Relaxed structures from a DFT study of the reaction Si-O + H2 → Si-H + H-O of one molecule with one Si-O bond in organosilicate glass (SiCOH) with CH2 as a quarter of its bridges (modelled as Si32C16O48H32)

They can include metastable forms, forms that only their symmetry keeps from distorting, and reference structures, such as a clean host or a free molecule. Many lattices were held, and may come from another functional. Learned potentials proposed many of the starting structures, and made any amorphous part.

A cell of the film after the reaction (16 C, 34 H, 48 O and 32 Si atoms), relaxed in r2SCAN+rVV10:
130
Lattice="11.8382 0.1619 0.2626 0.1612 11.999 0.07 0.2624 0.0721 12.0268" pbc="T T T"
H 9.994 9.929 0.352
O 8.328 3.937 0.488
O 8.407 6.553 0.75
H 1.29 0.8 0.921
O 4.88 1.412 0.853
O 2.552 9.779 1.037
H 7.606 11.534 1.129
H 4.218 3.863 1.348
Si 8.721 8.074 1.297
Si 8.188 5.151 1.562
Si 6.086 9.687 1.572
H 7.456 2.481 1.787
O 7.309 8.65 1.881
C 6.834 11.347 1.885
H 1.214 4.889 2.099
H 10.989 7.91 2.068
Si 5.734 0.901 2.156
H 10.436 4.775 2.325
O 6.731 5.095 2.259
C 4.187 4.078 2.424
H 4.024 5.167 2.51
O 4.782 9.451 2.52
Si 3.161 9.662 2.535
C 6.808 2.297 2.649
H 2.539 7.392 2.586
C 10.034 7.997 2.606
H 0.356 3.483 2.748
C 9.501 5.024 2.845
H 7.388 11.175 2.825
O 2.458 1.719 2.903
C 1.13 4.227 2.971
Si 5.931 3.892 3.089
H 1.225 8.415 3.136
H 10.069 8.941 3.167
Si 2.732 3.312 3.257
C 2.301 8.226 3.264
O 2.769 11.053 3.277
O 4.753 0.585 3.434
H 7.467 2.002 3.471
H 9.3 4.193 3.536
Si 3.157 0.481 3.73
Si 9.856 6.592 3.779
Si 0.679 5.182 4.485
O 11.248 6.351 4.606
O 8.648 7.03 4.777
O 3.094 3.367 4.854
C 6.106 4.26 4.921
O 1.953 6.066 4.942
H 7.086 4.767 4.962
Si 2.522 7.579 4.96
H 6.993 1.193 5.201
H 5.38 5.05 5.163
O 4.088 7.5 5.372
C 2.806 0.661 5.515
H 1.736 0.467 5.671
O 0.353 4.122 5.677
H 8.825 10.955 5.687
H 8.34 2.104 5.886
C 7.344 1.694 6.116
Si 3.209 2.347 6.12
O 1.727 8.474 6.051
H 3.502 11.891 6.143
Si 8.107 7.045 6.311
O 6.49 7.128 6.269
Si 6.163 3.101 6.383
Si 5.064 7.769 6.623
O 4.698 2.464 6.735
C 9.059 11.173 6.741
H 9.954 11.816 6.715
H 8.626 5.818 6.906
O 5.146 9.361 6.898
O 11.088 9.154 7.043
O 8.588 8.385 7.083
O 2.143 2.875 7.23
Si 0.957 3.967 7.165
Si 7.557 0.309 7.318
Si 0.781 8.896 7.282
Si 9.586 9.577 7.51
O 6.278 11.566 7.591
O 6.639 3.969 7.689
O 1.533 5.387 7.704
O 1.222 10.383 7.762
O 4.432 7.083 7.945
Si 5.165 10.505 8.043
O 3.711 11.19 8.201
O 11.59 3.664 8.394
O 0.916 7.811 8.494
O 8.025 0.873 8.784
Si 2.224 11.044 8.865
O 7.453 6.087 8.976
Si 1.329 6.319 9.019
Si 6.605 4.711 9.111
O 9.611 9.683 9.137
O 1.563 0.542 9.204
Si 4.329 6.499 9.445
O 5.061 5.056 9.536
O 5.503 9.877 9.485
H 3.735 2.503 9.649
H 7.558 6.756 9.672
O 2.756 6.39 9.822
Si 11.455 3.909 9.995
H 10.923 6.249 10.218
H 2.852 9.089 10.237
Si 7.566 0.62 10.31
O 9.914 3.585 10.333
O 7.243 3.767 10.257
O 7.542 8.529 10.331
O 5.977 0.846 10.449
C 11.866 5.701 10.369
C 2.203 9.963 10.35
O 0.606 2.714 10.499
O 5.072 7.496 10.495
H 1.18 9.58 10.467
Si 8.758 9.635 10.507
Si 1.695 1.492 10.553
Si 5.959 8.841 10.616
C 3.422 2.208 10.661
O 8.109 11.099 10.806
Si 8.535 3.275 11.089
H 3.391 3.136 11.248
O 8.359 1.663 11.282
Si 4.662 1.041 11.387
H 12.131 5.823 11.427
H 10.575 8.47 11.582
O 4.139 11.577 11.597
Si 2.668 10.912 11.846
C 9.764 9.123 11.939
C 1.355 0.357 11.997
O 5.839 9.457 12.085
H 0.461 12.051 12.058

A cell of the film with the gas or its products, at a minimum along the reaction's path (16 C, 34 H, 48 O and 32 Si atoms), relaxed in r2SCAN+rVV10:
130
Lattice="11.7516 0.0653 0.281 0.067 12.158 -0.0849 0.2799 -0.0834 11.991" pbc="T T T"
Si 5.685 5.677 0.114
H 5.197 3.296 0.185
O 7.29 5.991 0.197
H 4.857 7.985 0.19
C 4.613 11.643 0.208
H 5.204 0.36 0.38
Si 2.851 6.582 0.575
O 2.042 0.626 0.654
C 4.625 7.068 0.748
Si 8.193 7.205 0.793
O 7.313 10.408 0.945
C 5.298 4.061 0.968
Si 1.755 2.158 1.089
O 1.776 7.656 1.189
O 0.214 10.86 1.165
O 2.728 5.218 1.483
H 6.15 3.761 1.593
O 9.487 6.63 1.581
Si 10.359 11.124 1.599
H 9.435 1.274 1.842
O 0.338 2.201 1.832
H 4.805 7.276 1.808
O 7.225 7.966 1.877
Si 4.282 11.002 1.916
O 2.956 2.684 2.044
Si 3.771 4.095 2.024
O 2.75 10.511 2.034
Si 6.796 9.498 2.186
O 5.208 9.703 2.299
C 9.881 0.562 2.549
O 9.83 9.839 2.481
Si 1.202 10.713 2.472
Si 1.202 7.768 2.709
O 4.624 12.139 3.025
Si 10.091 6.495 3.094
O 11.672 6.859 3.124
O 0.77 9.274 3.119
H 9.119 0.355 3.313
Si 11.382 1.383 3.319
O 9.902 4.94 3.55
O 4.211 4.42 3.561
O 7.507 9.876 3.598
C 0.814 -0.007 3.666
O 2.417 7.358 3.698
H 1.758 0.483 3.939
Si 9.071 9.426 3.859
C 9.181 7.622 4.248
H 8.152 7.244 4.33
H 0.475 11.78 4.534
Si 4.674 0.47 4.643
H 0.474 2.783 4.623
O 4.251 2.039 4.68
C 11.17 2.565 4.743
H 5.028 6.77 4.743
Si 4.765 3.551 4.81
O 6.394 3.568 4.84
H 7.118 0.722 4.934
Si 10.199 4.122 4.93
O 9.618 10.322 5.099
H 9.656 7.488 5.229
Si 2.671 7.064 5.268
H 6.601 11.301 5.363
C 6.307 0.217 5.474
O 3.614 11.863 5.476
H 10.907 1.965 5.626
O 1.856 5.691 5.588
O 8.821 3.756 5.699
C 4.463 6.967 5.666
O 10.995 5.194 5.885
H 4.784 7.948 6.04
Si 7.287 3.798 6.215
O 4.305 4.213 6.216
O 2.029 8.229 6.222
H 7.244 6.267 6.439
Si 0.586 5.267 6.499
O 11.226 8.881 6.647
Si 10.179 10.117 6.606
Si 4.912 5.614 6.849
O 2.097 1.427 6.963
C 6.771 5.428 6.966
O 10.982 11.486 6.978
Si 3.223 0.264 7.057
O 0.94 3.805 7.076
Si 6.212 0.83 7.243
Si 0.749 8.261 7.221
H 7.951 9.371 7.342
C 7.006 2.486 7.514
O 4.615 0.864 7.645
Si 1.042 2.369 7.743
C 0.369 6.55 7.813
C 8.828 9.808 7.838
H 7.999 2.278 7.943
O 2.723 11.215 7.873
O 11.32 1.742 8.023
H 7.108 5.469 8.01
O 6.986 11.939 8.209
H 6.433 2.953 8.331
O 4.185 5.823 8.297
Si 10.936 0.226 8.421
H 11.12 6.564 8.539
H 9.21 9.034 8.518
O 1.067 9.256 8.469
H 1.086 6.314 8.611
Si 8.289 11.256 8.867
Si 1.647 10.695 8.977
O 9.453 0.177 9.062
O 0.382 11.73 9.058
O 1.482 2.542 9.276
O 3.799 3.678 9.826
Si 4.089 5.283 9.826
Si 2.721 2.574 10.291
H 2.619 7.175 10.303
O 3.434 1.119 10.383
O 7.949 10.779 10.384
O 5.56 5.476 10.512
H 8.398 7.971 10.53
H 3.253 9.782 10.486
C 2.479 10.554 10.605
H 1.808 5.657 10.682
C 2.765 6.188 10.767
H 11.342 4.276 11.093
H 10.022 8.156 11.19
H 1.766 10.169 11.347
H 10.861 4.778 11.361
C 8.956 8.291 11.421
Si 3.31 12.036 11.372
H 5.449 10.826 11.605
O 2.073 2.973 11.725
Si 8.632 10.104 11.695
O 9.996 10.897 12.097

A cell of the film with the gas or its products, at a minimum along the reaction's path (16 C, 34 H, 48 O and 32 Si atoms), relaxed in r2SCAN+rVV10:
130
Lattice="11.7516 0.0653 0.281 0.067 12.158 -0.0849 0.2799 -0.0834 11.991" pbc="T T T"
H 5.342 3.206 0.23
O 9.604 11.06 0.227
O 1.855 0.9 0.259
C 4.509 11.765 0.268
Si 2.839 6.528 0.378
H 5.092 0.482 0.491
H 0.735 3.226 0.487
C 4.593 7.032 0.532
Si 8.096 7.197 0.766
C 5.322 4.038 0.944
O 1.75 7.581 1.009
O 7.204 10.405 1.011
Si 1.495 2.179 1.19
O 2.707 5.197 1.331
O 0.112 10.951 1.29
H 6.15 3.882 1.648
O 9.336 6.547 1.582
H 4.764 7.277 1.584
Si 10.246 11.147 1.726
O 7.078 7.92 1.834
Si 3.728 4.051 1.909
Si 4.199 11.066 1.95
O 2.837 2.691 1.979
O 2.635 10.708 2.124
H 9.406 1.314 2.153
Si 6.656 9.446 2.2
O 0.432 1.704 2.271
O 5.063 9.696 2.276
Si 1.162 7.624 2.533
O 9.739 9.805 2.54
Si 1.083 10.645 2.583
C 9.738 0.494 2.804
O 11.619 6.736 2.918
Si 10.039 6.405 3.047
O 0.741 9.11 2.982
O 4.685 12.159 3.047
O 4.16 4.431 3.445
H 8.904 0.251 3.473
O 9.919 4.849 3.543
O 2.331 7.175 3.558
O 7.377 9.74 3.629
Si 11.264 1.108 3.707
Si 8.96 9.35 3.893
C 0.645 11.793 3.954
C 9.178 7.542 4.244
H 1.494 0.094 4.43
H 8.167 7.127 4.367
Si 4.689 0.539 4.647
H 4.93 6.938 4.551
O 4.262 2.106 4.662
Si 4.758 3.631 4.716
O 6.391 3.639 4.741
H 0.435 2.644 4.813
H 0.217 11.223 4.78
H 7.128 0.774 4.975
C 11.117 2.467 4.968
Si 10.2 4.07 4.955
Si 2.585 7.048 5.153
H 9.685 7.424 5.212
O 9.429 10.266 5.154
H 6.592 11.362 5.415
O 3.592 11.948 5.446
C 6.308 0.281 5.512
C 4.395 7.099 5.498
O 1.856 5.667 5.628
O 8.797 3.766 5.697
H 10.804 2.03 5.925
O 11.011 5.159 5.876
H 4.655 8.103 5.855
O 1.865 8.249 6.007
Si 7.249 3.881 6.139
O 4.33 4.364 6.097
H 7.301 6.348 6.195
Si 0.566 5.28 6.532
Si 4.946 5.786 6.674
O 11.137 9.036 6.729
Si 10.013 10.198 6.663
C 6.796 5.571 6.782
O 2.042 1.508 6.942
Si 3.186 0.354 7.016
O 10.735 11.631 6.981
Si 0.704 8.32 7.145
Si 6.18 0.94 7.261
O 0.894 3.877 7.266
C 6.916 2.628 7.485
H 7.799 9.467 7.46
O 4.568 0.974 7.598
Si 1.04 2.403 7.847
H 7.135 5.677 7.821
C 0.292 6.628 7.762
O 2.692 11.302 7.824
C 8.696 9.892 7.928
H 7.892 2.478 7.974
O 11.317 1.784 8.198
H 6.283 3.116 8.241
O 4.309 6.074 8.155
O 6.94 12.096 8.287
H 11.021 6.665 8.439
O 1.199 9.238 8.395
Si 10.851 0.264 8.481
H 0.965 6.427 8.605
H 9.088 9.118 8.602
Si 1.653 10.712 8.924
Si 8.205 11.355 8.965
O 0.307 11.634 9.004
O 3.962 3.679 9.081
O 9.402 0.235 9.199
O 1.632 2.471 9.355
Si 4.168 5.252 9.549
Si 3.133 2.59 9.952
H 2.654 7.064 10.082
O 3.743 1.119 10.205
O 5.568 5.31 10.383
H 1.826 5.566 10.405
H 8.423 8.049 10.541
H 3.29 9.893 10.452
C 2.501 10.655 10.547
O 7.853 10.853 10.474
C 2.791 6.074 10.551
H 9.999 8.247 11.301
H 1.807 10.297 11.32
Si 3.238 0.023 11.353
O 3.103 3.303 11.415
C 8.919 8.354 11.473
H 2.405 3.94 11.608
H 5.375 10.982 11.651
Si 8.545 10.16 11.774
H 5.121 7.838 11.926
Si 5.939 5.525 11.974
O 7.526 5.92 12.054

A cell of the film after the reaction (16 C, 34 H, 48 O and 32 Si atoms), relaxed in r2SCAN+rVV10:
130
Lattice="11.7516 0.0653 0.281 0.067 12.158 -0.0849 0.2799 -0.0834 11.991" pbc="T T T"
O 1.859 0.905 0.247
O 9.608 11.05 0.226
H 5.347 3.202 0.262
C 4.52 11.776 0.266
H 0.747 3.234 0.444
Si 2.835 6.531 0.38
H 5.101 0.495 0.488
C 4.59 7.032 0.538
Si 8.09 7.196 0.769
C 5.315 4.04 0.968
O 1.75 7.587 1.012
O 7.208 10.408 1.013
Si 1.482 2.185 1.169
O 2.698 5.199 1.331
O 0.114 10.95 1.287
O 9.332 6.55 1.585
H 4.76 7.278 1.59
H 6.138 3.895 1.681
Si 10.249 11.138 1.726
O 7.074 7.923 1.838
Si 3.711 4.051 1.919
Si 4.207 11.078 1.947
O 2.814 2.693 1.978
O 2.642 10.721 2.111
H 9.38 1.293 2.16
O 0.386 1.724 2.225
Si 6.66 9.451 2.203
O 5.068 9.708 2.28
Si 1.164 7.634 2.537
O 9.748 9.794 2.54
Si 1.093 10.657 2.578
C 9.73 0.479 2.81
O 11.613 6.757 2.92
Si 10.037 6.411 3.049
O 0.759 9.123 2.99
O 4.622 0.014 3.131
H 8.907 0.226 3.489
O 4.128 4.426 3.459
O 9.929 4.854 3.542
O 2.326 7.17 3.561
O 7.384 9.747 3.63
Si 11.26 1.118 3.689
Si 8.965 9.348 3.895
C 0.66 11.819 3.936
C 9.172 7.54 4.248
H 1.508 0.128 4.405
H 8.16 7.128 4.367
H 4.922 6.938 4.555
Si 4.691 0.54 4.651
O 4.253 2.104 4.677
Si 4.743 3.631 4.726
O 6.377 3.644 4.736
H 0.441 2.655 4.789
H 0.236 11.26 4.772
H 7.131 0.774 4.977
C 11.123 2.473 4.955
Si 10.199 4.069 4.953
Si 2.577 7.042 5.157
H 9.676 7.42 5.217
O 9.445 10.261 5.153
H 6.594 11.362 5.415
O 3.598 11.937 5.445
C 6.311 0.281 5.514
C 4.387 7.097 5.502
O 1.848 5.66 5.629
O 8.789 3.757 5.679
H 10.824 2.03 5.915
O 11 5.153 5.891
H 4.644 8.104 5.857
O 1.855 8.241 6.011
Si 7.243 3.882 6.129
O 4.325 4.366 6.109
H 7.298 6.35 6.183
Si 0.563 5.271 6.539
Si 4.946 5.788 6.679
Si 10.015 10.19 6.668
C 6.798 5.573 6.774
O 11.128 9.02 6.753
O 2.044 1.498 6.94
Si 3.187 0.344 7.014
O 10.746 11.619 6.985
Si 0.703 8.308 7.158
Si 6.18 0.943 7.262
O 0.897 3.867 7.266
H 7.783 9.489 7.437
C 6.91 2.634 7.48
O 4.568 0.967 7.598
Si 1.046 2.394 7.849
H 7.145 5.68 7.81
C 0.294 6.616 7.774
O 2.694 11.291 7.821
C 8.682 9.895 7.918
H 7.886 2.488 7.971
O 11.325 1.773 8.202
H 6.274 3.123 8.232
O 4.321 6.081 8.164
O 6.942 12.107 8.294
O 1.208 9.226 8.404
Si 10.859 0.253 8.485
H 11.023 6.653 8.451
H 0.967 6.411 8.616
H 9.054 9.107 8.588
Si 1.661 10.703 8.928
Si 8.205 11.356 8.964
O 0.313 11.622 9.01
O 3.964 3.681 9.065
O 9.408 0.227 9.198
O 1.643 2.463 9.355
Si 4.17 5.249 9.553
Si 3.146 2.59 9.945
H 2.649 7.061 10.079
O 3.758 1.119 10.2
O 5.563 5.295 10.397
H 1.827 5.561 10.409
H 8.402 8.045 10.544
H 3.308 9.895 10.451
C 2.516 10.654 10.547
O 7.856 10.853 10.473
C 2.79 6.074 10.552
Si 3.248 0.027 11.349
H 9.985 8.236 11.288
H 1.826 10.294 11.323
O 3.133 3.309 11.405
C 8.908 8.349 11.471
H 2.436 3.945 11.603
H 5.388 10.995 11.649
Si 8.546 10.156 11.773
H 5.122 7.837 11.933
Si 5.933 5.52 11.987
O 7.519 5.915 12.064

A cell of the film with the gas or its products, at a minimum along the reaction's path (16 C, 34 H, 48 O and 32 Si atoms), relaxed in r2SCAN+rVV10:
130
Lattice="11.8382 0.1619 0.2626 0.1612 11.999 0.07 0.2624 0.0721 12.0268" pbc="T T T"
C 9.467 9.118 0.318
O 8.267 4.032 0.462
H 9.859 10.027 0.795
H 1.169 0.76 0.934
O 4.772 1.343 0.975
O 8.472 6.573 0.95
O 2.323 9.712 1.003
H 7.488 11.463 1.185
H 4.158 3.862 1.292
Si 5.904 9.643 1.543
Si 8.135 5.14 1.642
Si 8.56 8.073 1.597
H 7.282 2.392 1.68
O 7.029 8.531 1.91
C 6.716 11.261 1.938
H 1.09 4.852 2.087
O 6.632 5.083 2.234
Si 5.646 0.823 2.252
C 4.109 4.047 2.372
O 4.577 9.42 2.448
H 3.945 5.134 2.485
H 2.363 7.355 2.519
Si 2.964 9.619 2.486
C 6.732 2.253 2.62
H 10.309 4.743 2.585
H 0.267 3.431 2.745
O 2.386 1.672 2.832
C 1.046 4.175 2.95
H 7.267 11.029 2.867
Si 5.852 3.855 3.04
C 9.325 4.919 3.042
H 1.059 8.346 3.149
H 10.485 8.376 3.097
Si 2.654 3.263 3.185
C 9.456 8.017 3.245
C 2.142 8.173 3.221
O 2.609 11.021 3.22
H 7.477 2.04 3.391
O 4.641 0.508 3.511
H 9.102 4.02 3.632
Si 3.021 0.427 3.7
H 8.974 8.753 3.905
Si 9.634 6.392 4.166
Si 0.647 5.118 4.487
O 11.207 6.274 4.612
O 3.017 3.315 4.78
C 6.084 4.158 4.871
H 7.028 4.722 4.924
O 1.926 6.017 4.906
Si 2.459 7.541 4.899
H 7.166 0.859 5.096
H 5.307 4.858 5.22
O 4.044 7.503 5.264
C 2.576 0.628 5.461
O 8.731 6.358 5.543
H 1.485 0.554 5.557
O 0.378 4.073 5.711
H 8.424 1.9 5.776
H 9.106 10.82 5.925
C 7.434 1.462 5.975
Si 3.163 2.271 6.017
O 1.699 8.456 5.994
H 3.17 11.813 6.116
Si 6.207 2.845 6.184
O 6.484 7.507 6.189
O 4.724 2.203 6.408
Si 4.962 7.92 6.518
Si 7.906 7.008 6.782
O 4.821 9.503 6.795
C 9.18 11.061 6.998
H 10.066 11.715 7.079
O 2.27 2.903 7.224
Si 1.051 3.968 7.178
Si 7.596 0.205 7.337
Si 0.894 8.888 7.315
O 11.153 9.048 7.252
O 8.672 8.281 7.404
O 6.321 11.453 7.505
O 6.705 3.568 7.559
O 1.623 5.407 7.663
O 1.332 10.409 7.7
Si 9.687 9.476 7.81
O 4.447 7.185 7.858
O 7.639 5.959 7.993
Si 5.117 10.534 8.011
O 3.76 11.357 8.308
H 4.949 1.681 8.393
O 11.723 3.681 8.462
O 1.21 7.839 8.519
Si 6.843 4.706 8.668
O 7.903 0.864 8.803
H 5.422 1.782 8.948
Si 2.238 11.116 8.863
Si 1.529 6.316 9.007
O 1.534 0.597 9.218
O 5.357 5.13 9.179
Si 4.513 6.497 9.315
O 9.828 9.601 9.437
O 5.534 9.786 9.374
O 2.977 6.256 9.774
H 3.762 2.614 9.852
O 7.613 4.157 9.972
Si 11.617 3.989 10.056
H 11.123 6.348 10.197
H 2.842 9.138 10.199
C 2.167 9.994 10.309
Si 7.605 0.651 10.375
C 12.048 5.778 10.374
O 5.262 7.431 10.406
H 1.149 9.588 10.37
O 10.112 3.657 10.483
O 7.637 8.677 10.46
Si 1.719 1.499 10.598
O 0.757 2.811 10.577
Si 6.031 8.842 10.579
O 6.025 0.656 10.694
C 3.45 2.165 10.799
Si 8.886 9.683 10.765
O 8.375 11.227 10.937
Si 8.623 3.461 11.018
O 8.299 1.875 11.18
H 0.471 5.763 11.167
Si 4.642 0.944 11.501
H 3.362 2.994 11.516
O 4.052 11.516 11.7
Si 2.553 10.89 11.847
C 1.266 0.348 11.99
O 5.729 9.471 12.023
H 10.611 8.581 12.09
H 12.044 0.237 12.173

A cell of the film with the gas or its products, at a minimum along the reaction's path (16 C, 34 H, 48 O and 32 Si atoms), relaxed in r2SCAN+rVV10:
130
Lattice="11.8382 0.1619 0.2626 0.1612 11.999 0.07 0.2624 0.0721 12.0268" pbc="T T T"
O 8.111 4.008 0.464
H 9.844 9.972 0.727
O 4.791 1.381 0.793
H 1.378 0.89 0.855
O 8.348 6.555 0.923
O 2.365 9.774 0.963
H 7.422 11.467 1.014
H 4.104 3.762 1.39
Si 8.524 8.058 1.546
Si 5.885 9.633 1.515
Si 8.067 5.123 1.646
H 7.284 2.427 1.711
C 6.681 11.279 1.8
O 7.029 8.563 1.94
Si 5.6 0.834 2.113
H 1.116 4.804 2.118
H 10.317 4.777 2.446
O 6.616 5.059 2.362
C 4.079 3.992 2.459
H 3.911 5.081 2.532
H 2.454 7.315 2.453
O 4.576 9.449 2.451
Si 2.959 9.617 2.458
C 6.688 2.223 2.608
H 7.271 11.091 2.715
H 0.25 3.412 2.787
O 2.323 1.647 2.888
H 10.549 8.27 2.904
C 1.034 4.148 2.994
C 9.354 4.916 2.958
H 1.08 8.246 3.035
Si 5.821 3.804 3.117
C 9.509 7.995 3.134
C 2.167 8.125 3.14
O 2.559 10.981 3.24
Si 2.624 3.224 3.276
O 4.596 0.485 3.366
H 7.388 1.918 3.392
H 9.186 4.007 3.551
Si 3.002 0.387 3.691
H 9.132 8.785 3.798
Si 9.642 6.388 4.081
Si 0.62 5.122 4.499
O 11.194 6.286 4.591
Si 2.458 7.534 4.842
O 2.995 3.242 4.872
O 1.909 6.015 4.909
C 6.027 4.051 4.966
H 7 4.567 5.035
H 6.878 0.707 5.085
O 4.039 7.505 5.227
H 5.279 4.788 5.302
O 8.683 6.362 5.414
C 2.634 0.535 5.476
H 1.552 0.377 5.586
H 8.23 1.735 5.585
O 0.311 4.087 5.719
H 8.894 10.597 5.835
C 7.271 1.309 5.916
O 1.688 8.485 5.899
Si 3.103 2.188 6.111
O 6.492 7.584 6.126
H 3.283 11.722 6.087
Si 6.12 2.723 6.272
Si 4.958 7.927 6.479
O 4.625 2.181 6.66
Si 7.887 6.976 6.684
O 4.762 9.5 6.796
H 9.989 11.58 6.783
C 9.105 10.925 6.865
O 2.085 2.77 7.243
Si 0.958 3.929 7.19
Si 0.905 8.864 7.25
O 11.16 8.988 7.22
O 8.707 8.161 7.399
Si 7.74 12.1 7.356
O 6.754 3.37 7.633
O 1.311 10.388 7.649
O 6.312 11.38 7.635
O 1.638 5.326 7.661
O 7.582 5.854 7.809
O 4.497 7.134 7.805
Si 9.683 9.403 7.753
Si 5.048 10.5 8.045
O 3.712 11.367 8.311
O 1.287 7.809 8.429
O 11.593 3.748 8.481
Si 6.87 4.632 8.605
O 8.029 0.815 8.688
Si 2.178 11.109 8.827
Si 1.568 6.294 8.965
O 5.37 5.044 9.086
O 1.438 0.582 9.155
Si 4.555 6.428 9.253
H 3.868 2.217 9.406
O 9.814 9.598 9.373
O 5.359 9.699 9.402
O 3.018 6.218 9.723
O 7.726 4.237 9.911
Si 11.625 4.044 10.086
Si 7.653 0.665 10.249
H 11.165 6.413 10.182
H 2.741 9.132 10.174
C 2.107 10.017 10.293
C 12.081 5.83 10.364
O 5.331 7.318 10.36
O 7.595 8.726 10.362
H 1.074 9.661 10.404
O 6.056 0.682 10.47
Si 1.774 1.534 10.473
C 3.554 2.1 10.452
O 0.858 2.877 10.493
Si 5.991 8.778 10.555
O 10.177 3.71 10.682
Si 8.862 9.695 10.694
H 3.603 3.099 10.905
O 8.393 11.25 10.879
Si 8.629 3.49 11.018
O 8.308 1.898 11.069
H 0.52 5.834 11.15
Si 4.691 0.941 11.315
H 5.545 4.618 11.521
O 4.123 11.502 11.569
Si 2.604 10.935 11.79
H 0.322 0.218 11.948
C 1.395 0.45 11.942
H 10.547 8.525 12
O 5.691 9.348 12.023
H 5.586 5.087 12.097
C 9.683 9.154 12.268

A cell of the film after the reaction (16 C, 34 H, 48 O and 32 Si atoms), relaxed in r2SCAN+rVV10:
130
Lattice="11.8382 0.1619 0.2626 0.1612 11.999 0.07 0.2624 0.0721 12.0268" pbc="T T T"
O 8.06 4.001 0.379
O 4.962 1.316 0.651
O 8.273 6.577 0.843
H 9.613 10.078 0.815
H 1.217 1.098 0.911
O 1.779 9.826 1.136
H 7.408 11.322 1.092
H 4.134 3.695 1.369
Si 8.37 8.077 1.491
Si 5.748 9.613 1.534
Si 8.061 5.124 1.565
H 7.351 2.378 1.722
O 6.825 8.456 1.899
C 6.639 11.193 1.865
Si 5.613 0.805 2.052
H 1.153 4.945 2.185
H 10.356 4.89 2.311
O 6.646 5.014 2.338
O 4.333 9.485 2.298
C 4.115 3.973 2.431
H 3.997 5.071 2.449
H 2.495 7.347 2.523
Si 2.715 9.679 2.471
C 6.718 2.17 2.594
H 0.272 3.552 2.815
C 9.398 4.973 2.844
H 10.428 8.356 2.752
H 7.184 10.991 2.802
O 2.269 1.728 2.93
C 1.07 4.269 3.045
C 9.414 8.043 3.045
Si 5.858 3.759 3.095
H 1.03 8.106 3.136
C 2.127 8.13 3.203
O 4.54 0.526 3.267
Si 2.633 3.299 3.293
O 2.471 11.051 3.297
H 7.375 1.845 3.405
H 9.288 4.047 3.426
Si 2.971 0.454 3.688
H 9.051 8.822 3.73
Si 9.641 6.444 3.988
Si 0.615 5.243 4.543
O 11.193 6.39 4.516
O 3.02 3.335 4.887
C 6.083 4.007 4.944
Si 2.482 7.628 4.912
H 7.083 4.473 4.999
O 1.879 6.134 5.026
H 6.568 0.575 5.158
H 5.381 4.789 5.278
O 8.698 6.408 5.329
O 4.062 7.568 5.313
H 8.043 1.499 5.449
C 2.691 0.614 5.495
H 1.626 0.397 5.652
O 0.263 4.255 5.794
H 8.715 10.418 5.821
C 7.098 1.175 5.912
O 1.722 8.672 5.892
Si 3.093 2.287 6.134
O 6.599 7.745 6.074
H 3.397 11.828 6.093
Si 6.117 2.711 6.291
Si 5.062 7.998 6.504
Si 7.948 7.016 6.628
H 9.879 11.499 6.565
O 4.594 2.314 6.746
O 4.809 9.569 6.833
C 9.03 10.833 6.79
O 2.026 2.849 7.23
Si 0.97 4.075 7.24
Si 0.988 8.998 7.284
O 8.828 8.098 7.44
O 11.231 9.034 7.356
Si 7.726 12.042 7.376
O 6.863 3.339 7.602
O 1.759 5.429 7.679
O 7.585 5.853 7.681
O 1.315 10.535 7.695
O 4.781 7.133 7.834
Si 9.709 9.418 7.779
O 6.36 11.348 7.963
Si 5.002 10.514 8.142
O 1.551 7.953 8.399
O 3.697 11.432 8.38
O 8.247 0.855 8.547
O 11.652 3.988 8.612
Si 7.031 4.61 8.562
Si 2.151 11.243 8.904
Si 1.78 6.435 8.954
O 1.467 0.737 9.207
O 5.565 5.001 9.163
H 3.872 2.271 9.341
Si 4.778 6.405 9.275
O 5.067 9.571 9.447
O 9.765 9.758 9.384
O 3.226 6.271 9.695
O 8.063 4.295 9.758
Si 7.965 0.992 10.133
Si 11.84 4.314 10.206
C 0.506 5.919 10.165
H 11.421 6.66 10.277
O 7.504 9 10.259
H 2.534 9.268 10.341
H 0.868 9.825 10.334
O 6.53 1.676 10.43
C 3.687 2.095 10.413
O 5.536 7.254 10.437
C 1.912 10.168 10.384
Si 1.873 1.665 10.524
O 1.08 3.095 10.517
Si 5.943 8.805 10.548
H 5.455 11.731 10.649
Si 8.774 9.928 10.671
O 9.018 2.025 10.812
H 3.807 3.084 10.884
O 8.328 11.496 10.852
Si 8.917 3.643 10.966
O 10.429 4.178 10.958
Si 5.105 1.102 11.066
H 0.846 6.108 11.19
H 4.399 10.706 11.877
C 1.239 0.676 11.988
H 10.381 8.706 12.004
O 5.584 9.451 11.986
Si 2.202 11.02 11.98
H 11.984 0.808 12.14
O 3.785 11.433 12.101
C 9.486 9.294 12.27
